Relaxed structures from a DFT study of interstitial B at the Σ3 (112)[1-10] symmetric tilt grain boundary in CsCl-type NiAl

They can include metastable forms and reference structures, such as a clean host or a free molecule. Learned potentials proposed many of the starting structures, and made any amorphous part.

A periodic cell (Al88BNi88), relaxed in r2SCAN with the first 24 atoms held:
177
Lattice="8.0999 4.9602 0 -8.0999 4.9602 0 0 0 25.9508" pbc="T T T"
Al -1.013 0.835 0
Ni -5.063 3.319 0
Ni -1.013 3.319 0
Ni 3.037 3.319 0
Al -5.063 5.794 0
Al -1.012 5.795 0
Al 3.037 5.795 0
Ni -1.012 8.279 0
Al -3.038 2.48 1.306
Al 1.012 2.48 1.306
Ni -7.088 4.926 1.26
Ni -3.038 4.926 1.26
Ni 1.012 4.926 1.26
Ni 5.063 4.926 1.26
Al -3.037 7.44 1.306
Al 1.012 7.44 1.306
Al -3.038 2.48 24.645
Al 1.012 2.48 24.645
Al -3.037 7.44 24.645
Al 1.012 7.44 24.645
Ni -7.088 4.926 24.691
Ni -3.038 4.926 24.691
Ni 1.012 4.926 24.691
Ni 5.063 4.926 24.691
Ni -1.013 1.645 2.35
Ni -5.063 6.609 2.349
Ni -1.013 6.604 2.348
Al -5.063 4.139 2.381
Al -1.013 4.136 2.379
Al 3.037 4.139 2.379
Ni 3.037 6.609 2.352
Al -1.012 9.096 2.377
Al 1.014 0.832 3.557
Ni -3.039 3.325 3.578
Ni 1.013 3.329 3.577
Ni 5.062 3.327 3.572
Al -3.039 5.789 3.554
Al 1.011 5.792 3.556
Al 5.062 5.79 3.554
Ni 1.014 8.291 3.578
Al -1.012 2.488 4.713
Al 3.036 2.494 4.718
Ni -5.062 4.981 4.732
Ni -1.013 4.968 4.727
Ni 3.036 4.981 4.724
Ni 7.09 4.973 4.719
Al -1.013 7.447 4.707
Al 3.035 7.455 4.721
Ni 1.012 1.68 5.879
Al -3.042 4.148 5.9
Al 5.061 4.149 5.89
Al 1.016 4.153 5.9
Ni -3.04 6.633 5.871
Ni 1.01 6.642 5.876
Ni 5.063 6.637 5.871
Al 1.014 9.115 5.907
Al -1.01 0.829 7.045
Al -1.013 5.786 7.046
Ni -5.067 3.312 7.091
Ni -1.009 3.306 7.062
Ni 3.037 3.313 7.077
Al -5.065 5.798 7.061
Al 3.034 5.8 7.051
Ni -1.017 8.248 7.051
Al -3.035 2.493 8.229
Al 1.015 2.495 8.246
Ni -7.086 4.981 8.246
Ni -3.038 4.963 8.224
Ni 1.014 4.971 8.227
Ni 5.06 4.97 8.202
Al -3.038 7.444 8.22
Al 1.008 7.457 8.238
Al -1.012 9.08 9.34
Ni -1.012 1.637 9.37
Al -1.003 4.14 9.386
Al -5.07 4.164 9.41
Al 3.04 4.165 9.393
Ni -5.045 6.635 9.396
Ni -1.013 6.586 9.371
Ni 3.028 6.633 9.38
Al 5.031 5.811 10.535
Al 0.984 0.851 10.62
Ni -3.039 3.332 10.596
Ni 5.069 3.314 10.566
Ni 1.042 3.351 10.612
Al -3.036 5.785 10.575
Al 1.016 5.814 10.579
Ni 1.005 8.304 10.619
Al -1 2.563 11.614
Ni 6.913 4.834 11.615
Al 3.095 2.525 11.651
Ni -5.067 5.015 11.716
Ni -1.006 5 11.7
Ni 3.041 5.05 11.706
Al -1.019 7.399 11.655
Al 3.049 7.474 11.665
B -0.508 0.982 12.974
Ni 1.25 1.801 12.974
Al -3.033 4.112 12.975
Al 4.996 4.079 12.975
Al 1.033 4.21 12.975
Ni -3.023 6.571 12.974
Ni 5.184 6.553 12.975
Ni 1.028 6.663 12.974
Al 0.99 9.141 12.976
Ni -5.068 5.014 14.233
Ni -1.008 4.999 14.248
Ni 3.04 5.047 14.242
Al 3.095 2.523 14.3
Al -1.001 2.562 14.336
Ni 6.912 4.835 14.335
Al -1.019 7.399 14.295
Al 3.047 7.472 14.286
Al 0.984 0.85 15.33
Ni 1.04 3.351 15.338
Ni 1.004 8.303 15.331
Ni -3.041 3.331 15.353
Ni 5.068 3.315 15.384
Al -3.037 5.785 15.375
Al 1.016 5.813 15.37
Al 5.03 5.81 15.415
Al -5.071 4.163 16.54
Ni -1.013 1.638 16.58
Al -1.004 4.14 16.563
Al 3.04 4.165 16.556
Ni -5.045 6.634 16.555
Ni -1.013 6.585 16.579
Ni 3.027 6.633 16.57
Al -1.012 9.08 16.609
Al -3.036 2.493 17.72
Al 1.014 2.495 17.703
Ni -7.086 4.98 17.706
Ni -3.038 4.963 17.726
Ni 1.014 4.971 17.724
Ni 5.06 4.969 17.749
Al -3.038 7.444 17.73
Al 1.007 7.457 17.712
Al -1.01 0.829 18.905
Ni -5.068 3.312 18.86
Ni -1.01 3.305 18.887
Ni 3.037 3.313 18.873
Al -5.065 5.798 18.89
Al -1.013 5.786 18.904
Al 3.034 5.8 18.899
Ni -1.017 8.248 18.899
Al 1.014 9.114 20.044
Ni 1.011 1.68 20.072
Al -3.042 4.148 20.05
Al 5.061 4.148 20.06
Al 1.015 4.152 20.05
Ni -3.04 6.633 20.08
Ni 1.009 6.641 20.074
Ni 5.062 6.636 20.078
Al -1.012 2.487 21.237
Al 3.036 2.493 21.233
Ni -5.062 4.98 21.219
Ni -1.014 4.968 21.224
Ni 3.035 4.98 21.225
Ni 7.091 4.972 21.231
Al -1.014 7.446 21.244
Al 3.035 7.455 21.229
Al 1.014 0.831 22.394
Ni -3.039 3.324 22.372
Ni 1.013 3.328 22.373
Ni 5.061 3.327 22.378
Al -3.039 5.788 22.397
Al 1.011 5.792 22.395
Al 5.062 5.789 22.397
Ni 1.014 8.29 22.373
Ni -1.012 1.645 23.6
Al -5.063 4.139 23.569
Al -1.013 4.136 23.571
Al 3.037 4.139 23.571
Ni -5.063 6.608 23.601
Ni -1.013 6.604 23.602
Ni 3.037 6.609 23.599
Al -1.012 9.096 23.573

A periodic cell (Al88BNi88), relaxed in r2SCAN with the first 24 atoms held:
177
Lattice="8.0999 4.9602 0 -8.0999 4.9602 0 0 0 25.9508" pbc="T T T"
Al -1.013 0.835 0
Ni -5.063 3.319 0
Ni -1.013 3.319 0
Ni 3.037 3.319 0
Al -5.063 5.794 0
Al -1.012 5.795 0
Al 3.037 5.795 0
Ni -1.012 8.279 0
Al -3.038 2.48 1.306
Al 1.012 2.48 1.306
Ni -7.088 4.926 1.26
Ni -3.038 4.926 1.26
Ni 1.012 4.926 1.26
Ni 5.063 4.926 1.26
Al -3.037 7.44 1.306
Al 1.012 7.44 1.306
Al -3.038 2.48 24.645
Al 1.012 2.48 24.645
Al -3.037 7.44 24.645
Al 1.012 7.44 24.645
Ni -7.088 4.926 24.691
Ni -3.038 4.926 24.691
Ni 1.012 4.926 24.691
Ni 5.063 4.926 24.691
Ni 3.039 6.608 2.35
Ni -1.012 1.647 2.35
Al -5.061 4.139 2.379
Al -1.01 4.137 2.376
Al 3.04 4.139 2.381
Ni -5.063 6.609 2.351
Ni -1.011 6.607 2.352
Al -1.01 9.099 2.382
Al 1.015 0.834 3.559
Ni -3.031 3.328 3.572
Ni 1.017 3.332 3.578
Ni 5.067 3.327 3.58
Al -3.035 5.792 3.551
Al 1.02 5.794 3.557
Al 5.067 5.791 3.557
Ni 1.02 8.291 3.579
Al -1.006 2.492 4.716
Al 3.041 2.495 4.72
Ni -5.058 4.979 4.724
Ni -1.004 4.979 4.713
Ni 3.044 4.979 4.73
Ni 7.092 4.977 4.731
Al -1.003 7.455 4.717
Al 3.046 7.454 4.718
Ni 1.016 1.687 5.878
Al -3.027 4.148 5.888
Al 1.022 4.157 5.905
Al 5.07 4.152 5.903
Ni -3.029 6.636 5.863
Ni 1.025 6.646 5.877
Ni 5.072 6.637 5.876
Al 1.023 9.117 5.907
Al -5.055 5.796 7.047
Al -0.996 5.792 7.037
Al -1.001 0.834 7.061
Ni -5.044 3.305 7.08
Ni -1.002 3.304 7.072
Ni 3.044 3.308 7.086
Al 3.049 5.795 7.058
Ni -0.998 8.267 7.076
Al -3.016 2.483 8.237
Al 1.02 2.504 8.246
Ni -7.073 4.981 8.239
Ni -3.015 4.963 8.193
Ni 1.02 4.985 8.241
Ni 5.076 4.96 8.234
Al -3.023 7.451 8.215
Al 1.033 7.466 8.252
Ni -0.995 6.603 9.348
Ni -1 1.635 9.411
Al -5.05 4.144 9.38
Al -0.995 4.138 9.392
Al 3.037 4.164 9.399
Ni -5.034 6.626 9.367
Ni 3.069 6.612 9.385
Al -0.999 9.102 9.398
Al -2.996 5.791 10.517
Al 1.067 0.895 10.562
Ni -3.015 3.319 10.593
Ni 5.038 3.331 10.571
Ni 1.022 3.381 10.636
Al 1.025 5.84 10.601
Al 5.099 5.788 10.598
Ni 1.005 8.338 10.655
Ni -4.922 5.052 11.61
Al -1.139 7.338 11.607
Al 3.072 7.458 11.649
Al -1.006 2.496 11.673
Al 3.042 2.529 11.656
Ni -1.005 4.968 11.7
Ni 3.069 5.024 11.712
Ni 7.21 4.993 11.711
Al -6.656 4.367 12.903
Ni 1.018 1.785 12.972
Al -3.026 4.11 12.976
Al 5.108 4.101 12.982
Al 1.016 4.248 12.977
Ni -3.174 6.553 12.967
Ni 5.044 6.587 12.989
Ni 0.92 6.839 12.957
B -0.435 8.605 13.084
Ni 3.047 5.025 14.245
Al -1.031 2.492 14.295
Al 3.024 2.531 14.29
Ni -1.032 4.913 14.274
Ni 7.093 5.044 14.306
Ni -4.977 5.058 14.293
Al 3.028 7.462 14.293
Al -1.212 7.244 14.359
Ni 0.893 8.367 15.116
Ni 1 3.377 15.315
Al 0.997 5.845 15.345
Al 1.032 0.888 15.369
Ni -3.063 3.314 15.361
Ni 5.001 3.321 15.396
Al -3.055 5.765 15.434
Al 5.049 5.79 15.382
Al -5.112 4.138 16.535
Ni -1.026 1.625 16.562
Al -1.026 4.122 16.571
Al 3.007 4.16 16.556
Ni -5.076 6.621 16.578
Ni -1.037 6.577 16.614
Ni 3.046 6.608 16.566
Al -1.024 9.083 16.557
Al -3.047 2.476 17.718
Al 0.996 2.504 17.707
Ni 5.052 4.947 17.732
Ni -7.1 4.986 17.713
Ni 0.994 4.991 17.706
Al -3.055 7.437 17.739
Al 1 7.47 17.666
Ni -3.054 4.949 17.751
Ni -5.077 3.306 18.846
Al -1.022 0.823 18.897
Ni -1.026 3.287 18.879
Ni 3.021 3.308 18.871
Al -5.08 5.792 18.899
Al -1.024 5.78 18.916
Al 3.023 5.795 18.892
Ni -1.02 8.257 18.871
Al 1.001 4.157 20.043
Al 1.005 9.112 20.039
Ni 1 1.686 20.077
Al -3.052 4.139 20.058
Al 5.053 4.142 20.053
Ni -3.05 6.627 20.09
Ni 1.002 6.645 20.066
Ni 5.052 6.628 20.075
Al -1.022 2.487 21.237
Al 3.028 2.493 21.234
Ni -5.074 4.977 21.224
Ni -1.022 4.971 21.235
Ni 3.03 4.977 21.218
Ni 7.081 4.97 21.222
Al -1.017 7.448 21.233
Al 3.029 7.453 21.224
Al 1.006 0.831 22.394
Ni -3.045 3.324 22.377
Ni 1.005 3.329 22.37
Ni 5.058 3.323 22.374
Al -3.045 5.787 22.4
Al 1.009 5.793 22.39
Al 5.056 5.787 22.395
Ni 1.01 8.288 22.369
Ni -1.015 1.644 23.601
Al -5.066 4.138 23.57
Al -1.016 4.135 23.574
Al 3.035 4.139 23.569
Ni -5.066 6.608 23.601
Ni -1.014 6.606 23.599
Ni 3.035 6.608 23.597
Al -1.014 9.096 23.57

A periodic cell (Al88BNi88), relaxed in r2SCAN with the first 24 atoms held:
177
Lattice="8.0999 4.9602 0 -8.0999 4.9602 0 0 0 25.9508" pbc="T T T"
Al -1.013 0.835 0
Ni -5.063 3.319 0
Ni -1.013 3.319 0
Ni 3.037 3.319 0
Al -5.063 5.794 0
Al -1.012 5.795 0
Al 3.037 5.795 0
Ni -1.012 8.279 0
Al -3.038 2.48 1.306
Al 1.012 2.48 1.306
Ni -7.088 4.926 1.26
Ni -3.038 4.926 1.26
Ni 1.012 4.926 1.26
Ni 5.063 4.926 1.26
Al -3.037 7.44 1.306
Al 1.012 7.44 1.306
Al -3.038 2.48 24.645
Al 1.012 2.48 24.645
Al -3.037 7.44 24.645
Al 1.012 7.44 24.645
Ni -7.088 4.926 24.691
Ni -3.038 4.926 24.691
Ni 1.012 4.926 24.691
Ni 5.063 4.926 24.691
Ni -1.01 1.656 2.349
Ni -1.007 6.615 2.345
Al -1.009 4.149 2.379
Al -5.056 4.152 2.377
Al 3.041 4.155 2.379
Ni -5.057 6.622 2.35
Ni 3.038 6.623 2.355
Al -1.008 9.108 2.369
Al 1.026 0.854 3.545
Ni 1.022 3.348 3.577
Ni -3.032 3.354 3.582
Ni 5.074 3.355 3.569
Al -3.026 5.816 3.552
Al 1.02 5.813 3.556
Al 5.068 5.819 3.553
Ni 1.025 8.31 3.564
Al -1.001 2.529 4.709
Al 3.057 2.537 4.712
Ni -5.043 5.021 4.717
Ni -1.004 5.01 4.725
Ni 3.049 5.024 4.727
Ni 7.105 5.011 4.695
Al -0.994 7.483 4.7
Al 3.048 7.496 4.724
Ni 1.038 1.726 5.85
Al -3.026 4.21 5.905
Al 1.03 4.2 5.895
Al 5.086 4.207 5.881
Ni -3.013 6.697 5.864
Ni 1.027 6.672 5.883
Ni 5.078 6.693 5.876
Al 1.04 9.153 5.868
Al -0.984 0.896 7.011
Al -0.996 5.848 7.048
Ni -0.975 8.321 7.031
Ni -5.044 3.395 7.094
Ni -1.001 3.365 7.062
Ni 3.074 3.391 7.062
Al -5.027 5.876 7.055
Al 3.06 5.88 7.06
Ni -7.054 5.042 8.148
Al -3.027 2.578 8.225
Al 1.041 2.566 8.19
Ni 1.034 5.039 8.231
Ni 5.114 5.06 8.187
Al -3.008 7.524 8.207
Al 1.04 7.521 8.225
Ni -3.014 5.051 8.251
Ni -1.017 1.73 9.334
Al -0.94 9.184 9.328
Al -0.972 4.216 9.391
Al -5.038 4.286 9.442
Al 3.119 4.314 9.353
Ni -5.042 6.742 9.41
Ni -0.995 6.672 9.376
Ni 3.064 6.774 9.431
Al 0.948 0.828 10.433
Ni 1.149 3.453 10.493
Ni 5.262 3.468 10.473
Ni -2.952 3.385 10.591
Al -3.034 5.868 10.601
Al 1.031 5.886 10.568
Al 5.098 5.896 10.566
Ni 1.024 8.336 10.59
Al 3.42 2.883 11.581
Al -0.929 2.547 11.653
Ni -1.004 5.047 11.71
Ni 7.093 5.038 11.703
Ni 3.062 5.271 11.748
Al -0.983 7.497 11.662
Al 3.062 7.705 11.683
Ni -5.233 5.501 11.871
B 1.545 2.209 11.953
Ni 5.04 6.674 12.941
Al 0.997 4.117 12.976
Al -3.072 4.194 12.962
Al 5.145 4.21 12.98
Ni 0.998 6.575 12.965
Ni -2.983 6.651 12.985
Al 0.969 8.998 13.003
Ni 0.607 1.383 13.287
Al 2.927 2.288 14.119
Ni 3.013 4.831 14.207
Ni -1.033 4.929 14.238
Al -1.156 2.458 14.331
Ni -5.128 4.812 14.288
Ni 7.028 4.899 14.333
Al 3 7.293 14.266
Al -1.029 7.368 14.288
Ni 0.971 3.201 15.324
Ni -3.128 3.27 15.34
Ni 5.009 3.256 15.273
Al -3.08 5.731 15.339
Al 0.995 5.679 15.358
Al 5.001 5.727 15.366
Ni 0.984 8.146 15.367
Al 0.981 0.694 15.503
Al 3.001 4.045 16.513
Al -1.049 4.067 16.543
Ni -5.079 6.549 16.521
Ni -1.069 1.568 16.59
Al -5.108 4.054 16.577
Ni -1.029 6.521 16.554
Ni 2.994 6.512 16.567
Al -1.061 9.004 16.574
Al -3.081 2.422 17.712
Al 0.984 2.404 17.712
Ni -3.069 4.899 17.695
Ni 0.992 4.873 17.708
Ni 5.018 4.895 17.709
Al -3.065 7.378 17.685
Al 0.981 7.357 17.726
Ni -7.13 4.862 17.779
Ni 3.014 3.241 18.848
Al -1.05 0.766 18.906
Ni -5.098 3.241 18.888
Ni -1.039 3.236 18.861
Al -5.085 5.734 18.88
Al -1.037 5.722 18.885
Al 3.009 5.726 18.894
Ni -1.046 8.19 18.878
Al -3.058 4.106 20.038
Al 0.993 4.093 20.041
Al 5.036 4.103 20.043
Ni 0.995 1.621 20.073
Ni -3.055 6.594 20.058
Ni 0.99 6.579 20.084
Ni 5.034 6.597 20.078
Al 0.986 9.052 20.072
Al -1.029 2.453 21.229
Al 3.024 2.455 21.223
Ni -5.074 4.943 21.219
Ni -1.027 4.935 21.215
Ni 3.019 4.939 21.221
Ni 7.063 4.937 21.231
Al -1.032 7.41 21.236
Al 3.019 7.415 21.239
Al 1.002 0.806 22.395
Ni -3.048 3.308 22.371
Ni 1.003 3.3 22.367
Ni 5.049 3.306 22.371
Al -3.046 5.77 22.389
Al 1 5.763 22.397
Al 5.048 5.769 22.395
Ni 0.998 8.261 22.382
Ni -1.017 1.634 23.6
Al -5.067 4.126 23.57
Al -1.018 4.124 23.568
Al 3.032 4.124 23.569
Ni -5.066 6.596 23.598
Ni -1.017 6.593 23.604
Ni 3.031 6.596 23.605
Al -1.02 9.084 23.573

A periodic cell (Al88BNi88), relaxed in r2SCAN with the first 24 atoms held:
177
Lattice="8.0999 4.9602 0 -8.0999 4.9602 0 0 0 25.9508" pbc="T T T"
Al -1.013 0.835 0
Ni -5.063 3.319 0
Ni -1.013 3.319 0
Ni 3.037 3.319 0
Al -5.063 5.794 0
Al -1.012 5.795 0
Al 3.037 5.795 0
Ni -1.012 8.279 0
Al -3.038 2.48 1.306
Al 1.012 2.48 1.306
Ni -7.088 4.926 1.26
Ni -3.038 4.926 1.26
Ni 1.012 4.926 1.26
Ni 5.063 4.926 1.26
Al -3.037 7.44 1.306
Al 1.012 7.44 1.306
Al -3.038 2.48 24.645
Al 1.012 2.48 24.645
Al -3.037 7.44 24.645
Al 1.012 7.44 24.645
Ni -7.088 4.926 24.691
Ni -3.038 4.926 24.691
Ni 1.012 4.926 24.691
Ni 5.063 4.926 24.691
Ni -5.07 6.624 2.35
Ni 3.035 6.622 2.348
Ni -1.018 1.669 2.353
Al -5.069 4.157 2.374
Al -1.019 4.16 2.372
Al 3.031 4.155 2.372
Ni -1.018 6.629 2.352
Al -1.019 9.122 2.38
Al -3.052 5.829 3.547
Al 1.002 5.83 3.546
Al 0.997 0.869 3.554
Ni -3.046 3.364 3.566
Ni 0.994 3.365 3.57
Ni 5.045 3.364 3.574
Al 5.053 5.828 3.551
Ni 1 8.324 3.578
Al -1.03 2.558 4.714
Al 3.012 2.55 4.706
Ni -5.083 5.032 4.713
Ni -1.029 5.043 4.706
Ni 3.022 5.033 4.707
Ni 7.065 5.045 4.731
Al -1.034 7.52 4.712
Al 3.026 7.51 4.701
Ni 0.98 1.761 5.876
Al -3.053 4.23 5.871
Al 0.984 4.235 5.873
Al 5.033 4.235 5.889
Ni -3.066 6.72 5.854
Ni 0.992 6.727 5.851
Ni 5.049 6.719 5.864
Al 0.987 9.198 5.89
Ni -5.076 3.41 7.04
Al -5.1 5.898 7.027
Al -1.043 5.915 7.035
Al 3.015 5.898 7.023
Al -1.045 0.955 7.063
Ni -1.035 3.427 7.073
Ni 2.988 3.417 7.051
Ni -1.049 8.397 7.067
Al -3.052 2.614 8.22
Al 0.955 2.638 8.241
Ni -7.127 5.112 8.205
Ni -3.077 5.09 8.153
Ni 0.98 5.11 8.157
Ni 5.025 5.097 8.211
Al -3.093 7.585 8.195
Al 0.976 7.59 8.193
Ni 2.922 1.792 9.346
Ni 3.038 6.729 9.34
Ni -1.05 1.82 9.437
Al -5.105 4.257 9.354
Al -1.032 4.308 9.409
Al 3.009 4.274 9.376
Ni -1.095 6.779 9.362
Al -1.047 9.269 9.393
Al -3.224 5.953 10.412
Al 0.989 6.005 10.415
Al 0.979 0.955 10.578
Ni -3.08 3.456 10.57
Ni 5.025 3.469 10.577
Al 5.035 5.919 10.587
Ni 0.99 8.439 10.553
Ni 1.11 3.435 10.697
Al 3.008 7.524 11.632
Al -1.036 7.694 11.641
Al 3.081 2.525 11.675
Al -1.013 2.735 11.71
Ni -5.103 5.044 11.702
Ni 2.989 5.074 11.731
Ni -1.448 5.364 11.655
Ni 7.081 5.207 11.753
B 0.224 4.707 11.932
Ni 0.981 6.404 12.907
Ni -3.081 6.629 12.941
Ni 1.081 1.502 13.014
Al -3.113 4.114 12.966
Al 5.052 4.139 12.969
Ni 5.073 6.609 12.97
Al 1.034 8.983 12.966
Al 1.423 3.845 13.283
Ni -0.805 4.674 13.91
Ni 7.135 4.76 14.222
Al -0.989 7.207 14.229
Al -0.955 2.238 14.274
Al 3.133 2.258 14.34
Ni -5.056 4.798 14.262
Al 3.053 7.262 14.255
Ni 3.188 4.865 14.367
Ni -2.993 3.198 15.281
Ni 5.143 3.181 15.31
Al -2.961 5.639 15.311
Ni 1.026 8.088 15.297
Al 1.044 0.642 15.386
Al 1.042 5.622 15.368
Al 5.155 5.678 15.383
Ni 1.055 3.099 15.454
Al -5.032 3.98 16.532
Al -0.981 4.021 16.476
Al -0.964 8.965 16.541
Ni -0.956 1.522 16.583
Al 3.096 3.982 16.581
Ni -5.026 6.439 16.593
Ni -0.981 6.5 16.553
Ni 3.068 6.457 16.557
Al -3.003 2.37 17.686
Ni -7.05 4.823 17.74
Ni -2.996 4.84 17.659
Ni 1.032 4.818 17.699
Ni 5.116 4.843 17.715
Al -2.997 7.323 17.699
Al 1.042 7.311 17.696
Al 1.053 2.343 17.757
Ni -5.038 3.177 18.848
Ni -0.99 3.208 18.847
Al -0.981 0.732 18.898
Ni 3.082 3.182 18.889
Al -5.022 5.668 18.9
Al -0.989 5.686 18.873
Al 3.064 5.674 18.884
Ni -0.976 8.165 18.872
Al -3.016 4.067 20.024
Al 1.033 4.061 20.041
Al 5.09 4.069 20.046
Ni 1.043 1.582 20.093
Ni 1.032 6.543 20.062
Ni -3.011 6.556 20.071
Ni 5.08 6.559 20.063
Al 1.042 9.016 20.053
Al -0.998 2.428 21.223
Al 3.06 2.422 21.24
Ni -5.041 4.905 21.225
Ni -1 4.91 21.204
Ni 3.053 4.906 21.216
Ni 7.109 4.907 21.213
Al -0.992 7.384 21.231
Al 3.054 7.382 21.225
Al 1.024 0.786 22.401
Ni -3.027 3.289 22.364
Ni 1.024 3.283 22.369
Ni 5.079 3.289 22.373
Al -3.023 5.75 22.392
Al 1.022 5.747 22.39
Al 5.075 5.752 22.39
Ni 1.028 8.243 22.375
Ni -1.009 1.629 23.6
Al -5.056 4.113 23.571
Al -1.008 4.117 23.565
Al 3.043 4.116 23.569
Ni -5.056 6.585 23.607
Ni -1.007 6.589 23.603
Ni 3.04 6.585 23.6
Al -1.007 9.078 23.569

A periodic cell (Al88BNi88), relaxed in r2SCAN with the first 24 atoms held:
177
Lattice="8.0999 4.9602 0 -8.0999 4.9602 0 0 0 25.9508" pbc="T T T"
Al -1.013 0.835 0
Ni -5.063 3.319 0
Ni -1.013 3.319 0
Ni 3.037 3.319 0
Al -5.063 5.794 0
Al -1.012 5.795 0
Al 3.037 5.795 0
Ni -1.012 8.279 0
Al -3.038 2.48 1.306
Al 1.012 2.48 1.306
Ni -7.088 4.926 1.26
Ni -3.038 4.926 1.26
Ni 1.012 4.926 1.26
Ni 5.063 4.926 1.26
Al -3.037 7.44 1.306
Al 1.012 7.44 1.306
Al -3.038 2.48 24.645
Al 1.012 2.48 24.645
Al -3.037 7.44 24.645
Al 1.012 7.44 24.645
Ni -7.088 4.926 24.691
Ni -3.038 4.926 24.691
Ni 1.012 4.926 24.691
Ni 5.063 4.926 24.691
Ni -5.063 6.585 2.33
Ni -1.015 1.655 2.351
Al -5.062 4.125 2.37
Al -1.016 4.144 2.381
Al 3.038 4.132 2.372
Ni -1.011 6.615 2.352
Ni 3.036 6.595 2.354
Al -1.01 9.104 2.381
Al 1.007 0.829 3.545
Al -3.033 5.789 3.545
Ni -3.04 3.325 3.58
Ni 0.997 3.334 3.57
Ni 5.078 3.334 3.571
Al 1.009 5.793 3.562
Al 5.064 5.793 3.562
Ni 1.015 8.286 3.579
Al 3.037 2.463 4.639
Al -1.019 2.506 4.729
Ni -5.063 4.952 4.701
Ni -1.021 4.997 4.734
Ni 3.036 4.956 4.715
Ni 7.095 4.997 4.734
Al 3.037 7.436 4.71
Al -1.006 7.466 4.728
Ni 1.011 1.676 5.85
Ni -3.037 6.637 5.849
Al -3.033 4.154 5.901
Al 0.993 4.16 5.9
Al 5.08 4.161 5.9
Ni 1.015 6.646 5.897
Ni 5.058 6.646 5.897
Al 1.008 9.114 5.901
Ni 3.037 3.228 6.886
Ni -5.062 3.314 7.036
Al -5.063 5.768 7.028
Al 3.037 5.804 7.042
Al -1.006 0.856 7.064
Ni -1.028 3.332 7.112
Al -1.02 5.815 7.063
Ni -0.998 8.291 7.112
Al 0.995 2.475 8.199
Ni -7.088 4.96 8.236
Ni -3.038 4.96 8.236
Ni 0.978 5.008 8.24
Ni 5.095 5.008 8.24
Al -3.022 7.436 8.2
Al -3.068 2.495 8.271
Al 1.042 7.456 8.271
Al 3.037 4.007 9.026
Ni -5.063 6.541 9.35
Ni -1.027 1.697 9.412
Al -5.062 4.119 9.377
Al -0.987 4.192 9.424
Ni -1 6.657 9.411
Al -1.038 9.152 9.424
Ni 3.037 6.442 9.498
Al 1.003 0.882 10.573
Ni -2.977 3.388 10.623
Ni 1.15 3.407 10.55
Ni 4.925 3.406 10.552
Al -3.028 5.843 10.573
Ni 0.953 8.347 10.622
Al 1.04 5.859 10.685
Al 5.035 5.859 10.685
B 3.04 4.521 11.001
Al 3.037 2.444 11.684
Al -0.927 2.596 11.67
Ni -5.062 5.09 11.686
Ni -0.996 5.096 11.732
Ni 7.072 5.096 11.732
Al -1.097 7.556 11.67
Al 3.038 7.757 11.658
Ni 3.038 5.685 12.393
Ni 1.037 1.728 12.983
Ni -2.865 1.772 13.015
Al -3.016 4.219 12.986
Al 1.067 4.224 13.009
Al 5.009 4.225 13.009
Ni -3.064 6.689 12.983
Ni 0.84 6.731 13.017
Al 0.992 9.179 12.986
Ni -5.063 4.995 14.235
Ni -1.01 5.085 14.247
Ni 7.084 5.085 14.246
Al 3.036 2.492 14.318
Al -0.968 2.574 14.299
Al 3.037 7.411 14.279
Al -1.058 7.535 14.299
Ni 3.037 4.909 14.533
Ni -3.028 3.369 15.328
Ni 1.002 8.328 15.327
Al 1.021 0.868 15.372
Ni 1.023 3.359 15.386
Ni 5.05 3.359 15.385
Al -3.047 5.828 15.372
Al 0.996 5.847 15.396
Al 5.079 5.847 15.394
Al -5.063 4.134 16.535
Ni -0.988 1.702 16.569
Al -1.015 4.19 16.552
Ni -5.064 6.588 16.59
Ni 3.038 6.609 16.61
Ni -1.039 6.662 16.569
Al -1.01 9.15 16.551
Al 3.037 4.116 16.686
Al -3.031 2.507 17.712
Al 1.017 2.499 17.74
Ni -7.077 4.973 17.713
Ni -3.048 4.974 17.713
Ni 0.995 4.986 17.75
Ni 5.081 4.986 17.749
Al -3.043 7.46 17.74
Al 1.006 7.467 17.712
Al -1 0.853 18.898
Ni -5.062 3.3 18.865
Ni -1.012 3.328 18.87
Ni 3.037 3.288 18.94
Al -5.063 5.786 18.91
Al -1.026 5.813 18.899
Al 3.037 5.795 18.922
Ni -1.013 8.29 18.87
Al -3.04 4.157 20.049
Al 1.014 9.117 20.048
Ni 1.018 1.684 20.092
Al 1.006 4.159 20.065
Al 5.068 4.159 20.065
Ni -3.045 6.644 20.091
Ni 1.006 6.646 20.076
Ni 5.067 6.647 20.077
Al -1.012 2.502 21.234
Ni -5.063 4.97 21.229
Ni -1.02 4.989 21.224
Ni 3.037 4.976 21.24
Ni 7.093 4.988 21.224
Al -1.014 7.462 21.234
Al 3.037 7.453 21.233
Al 3.037 2.488 21.262
Al 1.014 0.833 22.401
Ni -3.039 3.331 22.373
Ni 1.009 3.333 22.384
Ni 5.066 3.333 22.384
Al -3.04 5.793 22.4
Al 1.009 5.796 22.397
Al 5.065 5.796 22.397
Ni 1.014 8.291 22.373
Ni -1.012 1.651 23.599
Al -5.063 4.137 23.573
Al -1.015 4.142 23.572
Al 3.037 4.139 23.578
Ni -5.063 6.606 23.613
Ni -1.013 6.611 23.599
Ni 3.037 6.606 23.599
Al -1.011 9.102 23.572
